Relaxed structures: amorphous SiO2/HfO2 with an oxide layer of 50% Lu and 50% Zr

Each slab has the added oxide between SiO2 below and HfO2 above. Learned potentials melted, quenched and relaxed it. DFT then relaxed only its middle, for up to 12 steps.

A slab (Hf24Lu4O110Si24Zr4), relaxed in r2SCAN:
166
Lattice="10.5 0 0 0 10.5 0 0 0 29" pbc="T T F"
O 3.003 5.303 5.257
O 2.218 7.992 5.29
O 0.328 6.162 5.49
O 0.389 10.054 5.527
O 3.007 0.001 5.82
O 3.948 2.685 5.811
Si 1.937 6.441 5.795
O 8.006 0.011 5.948
O 5.602 4.932 6.037
O 9.13 8.247 6.016
Si 4.059 4.326 6.103
Si 1.809 9.397 6.052
O 8.254 5.712 6.255
Si 9.46 9.825 6.311
Si 9.542 6.713 6.368
Si 3.913 1.186 6.529
O 5.473 0.71 6.685
Si 6.841 5.403 7.034
Si 6.946 0.243 7.191
O 2.064 6.485 7.42
O 3.537 4.511 7.583
O 1.465 8.93 7.615
O 9.767 10.467 7.801
O 6.519 6.773 7.858
O 10.076 6.903 7.894
O 3.166 1.264 7.975
O 7.665 1.368 8.143
O 7.048 4.171 8.09
O 6.835 9.361 8.061
Si 1.074 7.456 8.255
Si 2.542 5.126 8.632
Si 9.141 1.09 8.817
Si 6.793 7.977 8.916
O 1.251 4.302 8.981
O 10.055 2.446 9.053
O 5.14 2.64 9.056
Si 4.039 1.492 9.36
Si 6.368 3.611 9.495
O 4.755 0.107 9.758
O 3.289 5.836 9.817
O 1.306 7.167 9.777
O 8.146 7.825 9.8
Si 0.194 3.557 10.02
O 5.604 8.152 9.97
O 8.773 0.528 10.279
O 3.164 8.615 10.324
O 7.427 2.822 10.397
O 5.761 4.821 10.418
O 3.039 1.958 10.481
Si 4.607 9.262 10.632
O 9.673 4.485 10.801
Si 2.744 7.116 10.754
Si 7.866 1.501 11.26
O 0.916 2.891 11.333
Si 8.258 7.644 11.43
Si 5.679 5.79 11.714
O 6.548 0.787 11.799
O 7.072 6.596 11.788
O 4.263 6.682 11.799
O 9.748 7.12 11.79
Si 2.231 2.012 11.892
O 1.925 7.212 12.207
O 4.759 9.345 12.24
O 8.046 8.966 12.329
O 1.755 0.575 12.393
O 8.82 1.944 12.458
Zr 9.698 3.713 12.766
O 3.018 2.915 12.933
Si 0.419 6.884 12.863
O 5.542 5.11 13.193
Zr 6.527 9.893 13.214
O 0.435 5.379 13.434
O 8.111 4.482 13.658
Zr 3.848 7.449 13.83
Lu 1.181 9.953 14.014
O 0.366 2.772 14.137
O 0.311 7.907 14.133
O 5.967 8.008 14.128
Si 6.659 4.617 14.315
Lu 2.208 4.027 14.482
O 2.983 9.024 14.6
O 2.614 6.174 14.665
O 6.85 0.432 14.86
O 6.082 3.287 14.963
O 6.761 5.859 15.411
Si 6.156 7.351 15.621
O 0.568 0.221 15.839
O 4.183 0.455 15.879
Lu 0.894 6.606 15.93
Hf 5.714 1.632 16.001
O 4.552 7.395 15.983
Lu 10.158 2.27 16.053
O 3.592 3.843 16.068
O 0.737 4.374 16.241
O 8.376 3.201 16.704
O 6.909 8.245 16.709
Hf 3.614 9.23 16.701
O 1.798 8.335 16.931
O 6.312 0.464 17.632
O 9.253 0.623 17.701
Hf 4.167 4.507 17.73
O 2.393 5.885 17.724
O 9.655 5.922 17.693
O 9.54 8.565 17.652
Zr 0.586 9.94 17.763
O 5.251 2.776 17.87
O 6.054 5.488 17.936
Hf 7.806 9.628 17.922
O 2.571 0.019 17.989
O 0.768 2.248 17.984
Hf 8.019 4.527 18.081
Hf 0.947 4.367 18.234
O 4.284 8.203 18.579
O 2.775 3.514 18.912
O 9.739 3.829 19.14
Hf 2.431 1.559 19.28
Hf 6.048 1.611 19.301
Hf 9.379 1.883 19.33
O 7.52 2.979 19.339
Hf 5.94 6.989 19.286
Hf 2.498 7.221 19.258
Hf 9.569 7.215 19.265
O 7.58 8.297 19.367
O 0.838 8.378 19.393
O 7.763 0.459 19.789
O 0.63 0.624 19.805
O 0.811 5.852 19.791
O 4.199 5.895 19.788
O 7.808 5.867 19.783
O 4.239 0.827 19.852
O 5.971 1.781 21.448
O 9.472 1.782 21.448
O 2.474 7.028 21.435
O 5.978 7.031 21.434
O 9.481 7.028 21.432
O 2.474 1.78 21.451
O 2.477 4.498 21.634
O 5.976 4.501 21.627
O 9.476 4.5 21.632
O 2.475 9.753 21.639
O 5.974 9.755 21.643
O 9.477 9.755 21.636
Hf 0.726 0.369 21.93
Hf 4.225 0.37 21.935
Hf 7.726 0.37 21.932
Hf 0.727 5.615 21.915
Hf 4.226 5.617 21.913
Hf 7.726 5.619 21.913
Hf 2.476 3.033 23.033
Hf 5.975 3.037 23.028
Hf 9.474 3.034 23.03
Hf 2.475 8.277 23.023
Hf 5.976 8.279 23.024
Hf 9.477 8.277 23.02
O 0.721 1.735 23.405
O 4.227 1.738 23.408
O 7.723 1.74 23.404
O 0.726 4.178 23.448
O 4.227 4.182 23.449
O 7.723 4.184 23.447
O 0.725 6.979 23.391
O 4.229 6.985 23.386
O 7.728 6.986 23.386
O 0.726 9.422 23.452
O 4.222 9.425 23.458
O 7.729 9.426 23.453

A slab (Hf24Lu4O110Si24Zr4), relaxed in r2SCAN:
166
Lattice="10.5 0 0 0 10.5 0 0 0 29" pbc="T T F"
O 5.545 3.432 5.236
O 0.218 3.483 5.231
O 7.656 1.917 5.304
O 2.867 2.865 5.269
O 0.972 0.906 5.367
O 0.403 8.743 5.424
O 8.999 10.304 5.424
O 10.279 6.094 5.542
O 8.203 4.44 5.64
Si 1.363 2.436 5.758
Si 7.058 3.302 5.852
Si 0.024 10.211 5.946
Si 9.795 4.607 5.991
O 2.228 7.192 5.954
Si 4.264 2.882 6.115
Si 7.805 0.562 6.169
Si 0.621 7.326 6.165
O 6.435 10.212 6.165
O 4.045 9.175 6.414
O 4.459 1.349 6.644
Si 5.028 10.358 6.947
Si 3.308 7.849 6.963
O 4.31 6.599 7.253
O 1.403 2.57 7.379
O 6.815 3.069 7.423
O 4.238 3.925 7.373
O 10.083 4.404 7.603
O 0.079 10.281 7.583
O 8.265 0.832 7.714
O 0.199 7.421 7.749
O 2.075 5.135 7.784
Si 3.682 5.298 8.006
Si 1.043 3.939 8.179
O 2.537 8.238 8.351
O 5.268 10.115 8.527
Si 9.358 0.05 8.635
Si 6.891 3.229 9.002
Si 1.096 7.961 8.995
O 8.701 9.105 8.971
O 5.885 2.144 9.636
O 8.39 3.015 9.579
O 6.438 4.656 9.574
O 3.909 5.609 9.562
O 7.593 6.856 9.671
O 1.044 3.674 9.781
O 0.749 9.247 9.855
O 9.563 0.774 10.095
O 1.204 6.734 10.066
Si 5.217 9.598 10.066
Si 7.993 8.325 10.183
O 4.226 8.314 10.325
O 6.662 9.135 10.541
Si 6.994 5.715 10.651
Si 4.142 6.733 10.672
Si 8.827 2.074 10.811
O 4.952 0.306 11.137
Si 5.861 1.683 11.19
Si 0.823 3.656 11.406
O 5.579 6.34 11.365
O 8.833 8.216 11.549
O 7.479 1.557 11.589
O 9.958 2.81 11.692
Si 1.414 6.513 11.651
O 3.05 6.422 11.846
Lu 0.03 9.406 11.753
O 7.901 5.315 11.875
O 0.509 5.186 11.976
O 5.114 2.719 12.142
O 2.138 3.283 12.236
O 0.768 7.598 12.625
O 0.353 0.472 13.01
Lu 9.121 6.443 13.262
Zr 3.737 3.061 13.527
O 2.911 1.122 13.632
Lu 5.4 6.543 13.574
O 7.274 7.424 13.799
Si 1.404 0.731 14.148
O 4.211 8.007 14.119
O 4.674 4.765 14.431
Lu 4.159 9.982 14.446
O 6.259 10.236 14.627
O 9.666 8.326 14.806
O 5.083 2.257 14.906
O 8.941 5.17 14.959
O 1.79 9.853 14.994
Hf 7.716 8.865 15.111
O 0.836 1.826 15.174
O 2.868 3.419 15.648
Zr 0.742 8.519 16.069
O 8.146 0.153 16.205
Zr 6.208 1.193 16.174
Si 1.516 2.791 16.299
O 6.936 3.368 16.346
Zr 4.866 3.928 16.309
O 4.37 0.183 16.44
O 1.866 6.988 16.363
O 0.395 3.893 16.594
Hf 8.919 4.173 16.551
O 7.336 7.743 16.621
O 1.877 1.823 17.592
O 4.63 2.365 17.697
O 4.383 5.569 17.654
O 9.87 8.933 17.77
O 1.937 9.196 17.782
O 9.213 5.644 17.931
O 9.637 2.014 17.994
Hf 3.049 7.223 17.979
O 4.38 8.731 17.98
Hf 3.239 0.306 18.105
Hf 8.613 0.319 18.141
O 6.855 1.211 18.253
Hf 8.283 7.468 18.343
O 7.414 9.285 18.963
O 6.67 3.962 19.137
O 1.484 3.961 19.25
O 1.502 7.085 19.253
Hf 0.544 2.199 19.42
O 6.666 6.936 19.358
Hf 5.642 2.31 19.453
Hf 0.16 5.364 19.512
Hf 5.352 5.371 19.509
Hf 5.587 8.777 19.526
Hf 0.607 9.087 19.515
O 1.71 0.34 19.665
O 4.554 0.254 19.753
O 9.662 0.118 19.934
O 4.261 3.727 20.046
O 4.192 7.17 19.97
O 9.574 7.341 19.985
O 9.607 3.721 20.053
O 0.249 1.984 21.613
O 5.498 1.983 21.611
O 0.251 5.484 21.614
O 5.5 5.485 21.614
O 0.25 8.983 21.613
O 5.5 8.983 21.614
O 2.971 1.981 21.808
O 8.222 1.981 21.807
O 2.971 5.48 21.808
O 8.222 5.48 21.809
O 2.972 8.979 21.809
O 8.221 8.98 21.809
Hf 4.085 0.231 22.096
Hf 9.335 0.231 22.096
Hf 4.085 3.73 22.096
Hf 9.337 3.73 22.097
Hf 4.086 7.23 22.098
Hf 9.336 7.231 22.097
Hf 1.499 1.979 23.197
Hf 6.749 1.979 23.197
Hf 1.499 5.479 23.199
Hf 6.75 5.479 23.198
Hf 1.5 8.977 23.198
Hf 6.75 8.978 23.197
O 0.204 0.233 23.57
O 2.645 0.229 23.619
O 5.453 0.234 23.57
O 7.895 0.228 23.619
O 0.203 3.733 23.571
O 2.646 3.729 23.622
O 5.454 3.733 23.569
O 7.896 3.729 23.621
O 0.203 7.234 23.573
O 2.644 7.227 23.621
O 5.453 7.233 23.572
O 7.894 7.228 23.621

A slab (Hf24Lu4O110Si24Zr4), relaxed in r2SCAN:
166
Lattice="10.5 0 0 0 10.5 0 0 0 29" pbc="T T F"
O 1.528 5.65 5.286
O 10.086 7.745 5.385
O 4.692 8.739 5.427
O 2.846 0.21 5.535
O 2.357 2.89 5.487
O 7.409 8.107 5.474
O 0.362 1.265 5.561
O 3.949 4.829 5.911
O 2.122 8.178 5.906
Si 1.901 1.433 6.049
Si 2.369 4.428 6.041
Si 0.961 7.053 5.968
O 8.904 10.155 5.955
Si 8.849 8.543 6.107
Si 3.306 9.261 6.133
O 8.444 2.309 6.187
O 6.804 4.389 6.2
Si 5.981 8.136 6.237
Si 9.491 1.085 6.407
Si 5.364 5.053 6.681
O 5.612 6.641 6.721
Si 8.04 3.655 7.01
O 9.398 4.539 7.262
O 1.598 4.3 7.497
O 0.579 6.617 7.485
O 6.166 9.104 7.545
O 1.927 1.31 7.682
O 8.875 8.168 7.681
O 3.611 9.394 7.733
O 9.86 1.13 7.994
Si 0.256 5.11 8
O 5.057 4.369 8.112
O 7.438 3.297 8.487
Si 4.966 9.235 8.624
Si 0.757 1.27 8.799
Si 6.176 4.011 9.216
Si 8.601 8.45 9.285
O 5.118 0.077 9.502
O 4.84 7.848 9.5
O 0.145 5.178 9.597
O 7.325 7.623 9.749
O 0.731 2.555 9.779
O 1.104 10.464 9.802
O 6.256 5.412 10.001
O 8.399 9.92 9.993
O 9.792 7.649 10.06
O 5.769 2.873 10.245
Si 5.981 6.974 10.296
O 3.211 3.124 10.414
Si 10.096 6.189 10.718
Si 1.762 2.744 11.014
Si 4.886 10.468 11.111
O 3.412 9.764 11.22
Si 4.544 2.942 11.287
Si 1.875 10.324 11.25
O 8.863 5.408 11.483
Si 7.805 10.242 11.546
O 6.225 9.735 11.608
O 1.887 1.338 11.795
O 4.737 1.392 11.919
O 0.533 6.64 11.938
O 5.707 7.067 11.874
O 7.777 1.25 12.094
O 1.41 3.873 12.088
O 1.24 9.375 12.438
O 4.88 3.874 12.507
O 8.662 9.237 12.494
Hf 10.212 8.113 12.951
Si 8.788 5.102 13.082
Lu 6.464 2.46 13.28
Si 4.992 7.314 13.293
O 7.615 4.168 13.533
O 3.479 6.702 13.462
Si 1.155 3.775 13.689
O 10.191 4.537 13.737
O 4.66 8.859 13.708
O 8.838 6.555 13.905
O 1.394 2.242 14.139
Hf 2.699 8.558 14.252
O 5.815 6.417 14.424
O 0.806 7.699 14.545
O 4.398 2.887 14.831
O 1.935 4.723 14.767
O 6.308 1.021 14.965
Lu 4.093 4.995 14.967
O 9.593 0.024 15.1
O 2.596 10.404 15.371
Zr 4.318 1.133 15.627
Lu 0.125 5.874 15.583
Zr 7.456 6.922 15.643
Zr 0.537 1.298 15.673
O 9.963 2.984 15.734
O 6.861 8.764 15.678
Hf 7.809 0.083 15.869
O 3.04 7.803 15.99
O 9.316 7.536 16.389
O 8.456 5.05 17.127
O 8.199 1.629 17.205
O 4.065 5.078 17.179
O 3.923 2.034 17.326
O 6.509 6.711 17.385
O 4.632 10.139 17.374
O 0.798 10.205 17.401
O 0.939 2.24 17.53
O 0.717 4.914 17.464
Zr 2.681 9.067 17.468
Hf 9.49 3.336 17.633
O 7.884 9.648 17.777
Lu 2.59 3.627 17.882
Hf 9.868 8.716 17.964
O 1.19 7.714 18.172
Hf 5.942 8.614 18.156
O 4.053 7.819 18.446
Hf 7.732 5.891 19.01
Hf 4.563 5.956 19.017
Hf 7.843 0.87 19.125
Hf 4.425 1.041 19.11
O 6.178 1.941 19.122
Hf 0.944 0.971 19.184
Hf 0.639 6.027 19.155
O 9.379 7.204 19.168
O 9.582 2.026 19.303
O 2.618 10.07 19.413
O 2.641 2.165 19.513
O 6.138 4.725 19.501
O 9.563 4.683 19.525
O 2.618 5.116 19.501
O 6.256 7.3 19.641
O 6.063 9.991 19.611
O 9.746 9.981 19.581
O 0.873 0.656 21.223
O 4.374 0.655 21.225
O 7.876 0.658 21.224
O 0.876 5.904 21.222
O 4.375 5.905 21.22
O 7.874 5.907 21.222
O 0.878 3.379 21.419
O 4.377 3.378 21.419
O 7.876 3.38 21.418
O 0.881 8.63 21.42
O 4.377 8.628 21.42
O 7.876 8.63 21.419
Hf 2.627 4.493 21.706
Hf 6.127 4.494 21.706
Hf 9.627 4.494 21.705
Hf 2.629 9.744 21.71
Hf 6.127 9.744 21.709
Hf 9.628 9.743 21.707
Hf 0.877 1.907 22.807
Hf 4.377 1.908 22.809
Hf 7.877 1.908 22.807
Hf 0.878 7.157 22.806
Hf 4.376 7.156 22.807
Hf 7.876 7.158 22.806
O 2.625 0.616 23.179
O 6.127 0.615 23.179
O 9.627 0.611 23.179
O 2.627 3.056 23.236
O 6.127 3.056 23.233
O 9.627 3.053 23.23
O 2.629 5.865 23.176
O 6.125 5.864 23.177
O 9.626 5.862 23.177
O 2.627 8.305 23.238
O 6.127 8.305 23.235
O 9.627 8.302 23.23

A slab (Hf24Lu4O110Si24Zr4), relaxed in r2SCAN:
166
Lattice="10.5 0 0 0 10.5 0 0 0 29" pbc="T T F"
O 2.196 9.582 5.227
O 3.457 1.497 5.366
O 4.907 9.695 5.385
O 2.229 6.995 5.512
O 3.56 4.339 5.609
O 10.252 8.343 5.742
Si 3.481 10.419 5.797
Si 1.383 8.343 5.946
O 7.583 8.795 5.997
Si 3.714 2.834 6.296
Si 2.72 5.62 6.276
O 10.402 2.577 6.507
Si 6.082 9.27 6.462
O 9.355 0.16 6.582
O 1.267 4.969 6.596
Si 9.071 9.065 6.653
O 5.261 2.635 6.816
O 6.335 0.138 7.277
Si 0.986 3.529 7.27
O 5.471 8.047 7.326
Si 9.438 1.567 7.363
O 2.467 2.821 7.393
O 3.37 10.364 7.437
O 7.912 2.169 7.516
O 3.667 6.087 7.522
Si 6.341 1.71 7.632
O 1.453 8.596 7.552
O 9.073 8.654 8.242
Si 4.519 7.212 8.334
Si 2.511 9.425 8.455
O 0.241 3.894 8.644
O 10.253 1.353 8.757
O 7.759 4.508 8.832
O 9.43 6.233 8.982
O 3.45 8.221 9.045
O 5.995 1.682 9.247
O 5.631 6.426 9.23
Si 9.376 4.622 9.251
Si 9.433 7.763 9.495
O 1.853 10.42 9.535
Si 6.502 5.137 9.679
Si 0.543 0.765 10.043
O 5.424 4.002 9.972
O 0.365 7.995 10.246
Si 5.537 2.491 10.591
O 8.217 7.964 10.584
O 9.406 3.972 10.747
O 0.89 2.189 10.822
O 4.084 1.939 11.12
O 7.227 5.588 11.118
O 10.2 10.388 11.06
O 1.857 6.267 11.608
Si 10.297 2.998 11.692
Si 8.152 6.824 11.726
Si 0.642 7.275 11.663
O 6.551 2.572 11.883
O 9.732 6.479 11.988
O 4.417 4.711 12.292
O 4.343 10.18 12.376
Si 3.628 1.182 12.501
O 9.464 2.034 12.696
O 0.613 4.069 12.71
O 2.095 0.965 12.873
Hf 2.73 5.061 12.957
O 0.924 8.289 13.014
Lu 0.14 0.136 13.101
Lu 6.367 4.718 13.067
O 7.436 7.027 13.125
Lu 7.454 1.432 13.626
O 4.357 1.981 13.752
O 8.609 4.632 13.784
Si 4.785 9.558 13.789
Si 10.206 4.75 13.931
O 5.084 7.949 13.908
O 2.937 6.77 14.116
O 8.756 10.13 14.136
O 6.207 10.204 14.203
O 0.464 6.134 14.311
Si 1.459 7.431 14.376
O 6.58 3.294 14.729
O 2.641 4.052 14.727
Lu 7.399 8.455 14.678
O 5.064 5.331 14.821
O 3.638 9.813 14.865
O 10.39 3.813 15.249
Si 4.682 6.881 15.158
O 0.503 0.265 15.402
Zr 4.457 3.114 15.374
O 8.392 1.758 15.655
O 1.451 8.231 15.748
Zr 8.296 3.802 15.851
Zr 2.346 0.019 16.083
O 6.017 7.379 16.112
Zr 9.256 0.134 16.349
O 2.603 1.935 16.254
O 8.546 5.705 16.447
O 8.685 8.708 16.389
Hf 1.607 3.803 16.485
O 3.756 7.024 16.529
O 5.22 1.695 16.606
O 1.237 5.625 17.194
O 3.616 3.962 17.393
O 0.168 3.022 17.63
O 7.405 3.415 17.733
Hf 8.915 7.108 17.723
Hf 2.064 7.282 17.675
O 2.962 9.433 17.737
O 7.575 0.352 18.079
Hf 5.247 7.104 18.092
O 0.202 8.014 18.132
O 10.266 0.447 18.238
Hf 6.19 1.817 18.201
O 7.127 7.893 18.327
O 5.806 5.433 18.892
O 3.403 6.331 18.947
Hf 0.354 2.243 19.326
Hf 3.807 4.382 19.302
O 8.737 5.889 19.306
O 5.307 0.399 19.389
Hf 7.54 4.439 19.49
Hf 0.307 9.48 19.494
Hf 7.019 9.506 19.452
Hf 3.471 10.042 19.582
O 1.773 0.607 19.75
O 5.488 3.106 19.811
O 5.188 8.422 19.782
O 2.064 3.289 19.857
O 2.047 8.458 19.94
O 8.993 2.928 19.98
O 8.927 8.846 19.951
O 0.207 4.388 21.598
O 3.707 4.386 21.599
O 7.209 4.388 21.598
O 0.207 9.636 21.58
O 3.704 9.635 21.579
O 7.206 9.636 21.581
O 0.209 1.865 21.788
O 3.712 1.862 21.788
O 7.211 1.864 21.79
O 0.208 7.109 21.78
O 3.709 7.11 21.782
O 7.208 7.109 21.781
Hf 1.96 2.979 22.084
Hf 5.46 2.978 22.085
Hf 8.959 2.98 22.084
Hf 1.958 8.227 22.064
Hf 5.459 8.226 22.064
Hf 8.959 8.225 22.064
Hf 0.209 0.39 23.167
Hf 3.71 0.388 23.167
Hf 7.21 0.39 23.169
Hf 0.208 5.646 23.177
Hf 3.708 5.647 23.178
Hf 7.208 5.646 23.178
O 1.96 9.601 23.532
O 5.457 9.601 23.531
O 8.961 9.599 23.532
O 1.96 1.54 23.604
O 5.462 1.539 23.606
O 8.96 1.538 23.606
O 1.956 4.354 23.553
O 5.458 4.355 23.552
O 8.957 4.354 23.553
O 1.957 6.796 23.597
O 5.458 6.796 23.599
O 8.958 6.795 23.599

A slab (Hf24Lu4O110Si24Zr4), relaxed in r2SCAN:
166
Lattice="10.5 0 0 0 10.5 0 0 0 29" pbc="T T F"
O 2.8 1.732 5.132
O 3.78 4.45 5.225
O 2.109 9.531 5.364
O 5.702 6.305 5.48
O 2.849 6.98 5.557
Si 3.501 2.99 5.914
Si 4.111 5.93 5.876
O 8.087 7.658 5.95
Si 2.239 0.499 6.062
Si 1.842 8.138 6.206
O 0.204 7.961 6.262
O 4.866 2.257 6.404
O 8.111 5.045 6.353
Si 7.133 6.383 6.352
O 0.777 1.049 6.489
O 9.102 10.183 6.467
Si 9.228 8.556 6.72
O 8.94 2.442 6.777
Si 9.775 1.052 7.077
O 2.535 3.349 7.179
O 3.264 0.193 7.344
Si 8.142 3.76 7.378
O 4.159 5.885 7.5
O 6.579 3.515 7.656
O 2.259 8.384 7.775
Si 5.511 2.351 7.878
O 6.653 6.576 7.894
O 4.837 8.443 7.908
Si 3.508 9.333 8.238
Si 5.133 6.892 8.343
O 8.918 8.432 8.31
O 6.283 1.079 8.524
O 9.939 0.973 8.696
Si 2.794 3.078 8.748
O 4.367 2.756 8.947
O 8.663 4.085 8.889
O 1.899 1.832 9.238
O 6.601 9.08 9.425
O 2.413 4.43 9.584
O 4.107 10.044 9.6
Si 5.711 10.427 9.625
Si 8.159 8.742 9.708
Si 0.544 1.21 9.86
O 5.098 6.483 9.92
Si 8.088 3.739 10.33
O 7.93 2.161 10.408
O 8.569 10.098 10.546
O 0.792 10.262 10.523
O 6.66 4.412 10.642
O 8.396 7.466 10.687
O 6.104 0.497 11.104
O 0.13 2.196 11.064
Si 2.595 5.019 11.098
Si 5.503 5.438 11.123
Si 7.726 0.808 11.254
O 2.439 6.625 11.345
O 9.176 4.226 11.46
O 4.131 4.665 11.531
O 1.433 4.3 11.966
Si 0.644 9.701 12.038
Si 0.059 3.46 12.065
Si 8.669 7.638 12.314
O 10.072 8.517 12.308
O 2.144 9.105 12.279
O 4.523 7.966 12.367
O 6.181 6.038 12.494
Si 2.922 7.684 12.519
O 8.133 1.04 12.749
O 7.258 8.343 12.828
O 0.366 0.288 13.195
O 9.039 6.397 13.238
Si 5.867 7.53 13.231
O 10.139 3.291 13.6
Lu 8.188 4.454 13.556
O 2.488 7.231 14.006
O 6.606 3.054 14.118
Zr 5.477 1.211 14.219
O 3.598 2.332 14.179
Lu 2.209 0.601 14.332
O 4.13 10.19 14.358
Hf 8.74 0.166 14.496
O 5.507 7.473 14.766
O 6.853 10.464 14.836
Zr 0.544 7.87 14.959
O 9.388 8.899 14.983
O 1.77 9.326 15.467
O 8.54 4.27 15.579
Lu 3.796 8.462 15.655
O 1.88 4.457 15.902
O 9.049 1.381 15.985
Zr 3.399 3.215 15.998
Lu 10.492 3.305 15.997
O 1.725 1.7 16.055
O 5.316 1.789 16.141
O 5.07 4.545 16.105
Zr 6.789 3.448 16.174
O 0.646 6.978 16.605
O 3.562 7.089 17.437
O 3.805 9.83 17.562
O 7.137 2.169 17.794
O 0.089 4.615 17.796
O 6.915 4.779 17.84
Hf 1.711 5.801 17.848
O 3.499 1.938 17.868
O 0.009 2.086 17.897
O 0.007 10.035 17.91
O 7.071 10.091 17.917
O 3.424 4.541 17.965
Hf 5.128 5.717 17.981
Hf 5.359 0.841 18.126
Hf 8.816 0.85 18.117
Hf 1.668 0.876 18.073
O 5.537 7.507 18.974
O 1.663 7.487 19.142
O 8.798 7.662 19.051
Hf 3.561 8.614 19.157
Hf 7.159 3.531 19.446
Hf 10.457 3.502 19.446
Hf 10.475 8.647 19.365
Hf 7.154 8.7 19.39
Hf 3.47 3.259 19.513
O 1.727 2.192 19.642
O 8.764 2.213 19.633
O 5.333 2.257 19.57
O 1.976 9.992 19.687
O 1.749 4.78 19.842
O 5.214 4.818 19.822
O 5.197 9.994 19.795
O 8.782 4.71 19.936
O 8.808 10.078 19.876
O 0.035 3.626 21.507
O 3.536 3.625 21.503
O 7.036 3.624 21.505
O 0.034 8.876 21.503
O 3.536 8.874 21.504
O 7.035 8.875 21.505
O 0.035 0.903 21.701
O 3.536 0.901 21.7
O 7.036 0.902 21.701
O 0.037 6.154 21.698
O 3.536 6.152 21.701
O 7.037 6.151 21.701
Hf 1.785 5.04 21.989
Hf 5.286 5.04 21.989
Hf 8.786 5.039 21.988
Hf 1.785 10.29 21.986
Hf 5.286 10.289 21.988
Hf 8.784 10.29 21.988
Hf 0.036 2.375 23.089
Hf 3.536 2.375 23.087
Hf 7.036 2.377 23.089
Hf 0.036 7.624 23.087
Hf 3.536 7.625 23.088
Hf 7.037 7.624 23.088
O 1.785 1.229 23.512
O 5.286 1.229 23.513
O 8.786 1.231 23.514
O 1.789 3.67 23.461
O 5.282 3.67 23.462
O 8.783 3.671 23.463
O 1.785 6.479 23.513
O 5.287 6.479 23.513
O 8.788 6.479 23.514
O 1.784 8.92 23.459
O 5.285 8.919 23.462
O 8.784 8.92 23.461
